Relaxed structures: AlAs/Ge on GaAs0.5P0.5(110)

Each layer is strained to the substrate's lattice, and an alloy is one quasirandom cell.

A superlattice of the two layers (Al8As8Ge16), relaxed in r2SCAN:
32
Lattice="3.9195 0 0 0 5.543 0 0 0 32.3767" pbc="T T T"
As 1.96 4.086 1.043
Al 0 5.513 1.021
As 0 1.279 3.078
Al 1.96 2.69 3.056
As 1.96 4.056 5.078
Al 0 5.47 5.098
As 0 1.286 7.119
Al 1.96 2.701 7.106
As 1.96 4.057 9.129
Al 0 5.473 9.143
As 0 1.284 11.17
Al 1.96 2.699 11.15
As 1.96 4.051 13.17
Al 0 5.462 13.193
As 0 1.315 15.205
Al 1.96 2.741 15.227
Ge 1.96 4.17 17.215
Ge 0 0.034 17.299
Ge 0 1.48 19.262
Ge 1.96 2.888 19.277
Ge 0 0.105 21.277
Ge 1.96 4.24 21.295
Ge 0 1.468 23.296
Ge 1.96 2.877 23.311
Ge 0 0.105 25.313
Ge 1.96 4.24 25.328
Ge 0 1.468 27.329
Ge 1.96 2.876 27.348
Ge 0 0.117 29.348
Ge 1.96 4.251 29.363
Ge 1.96 2.805 31.326
Ge 0 1.399 31.409
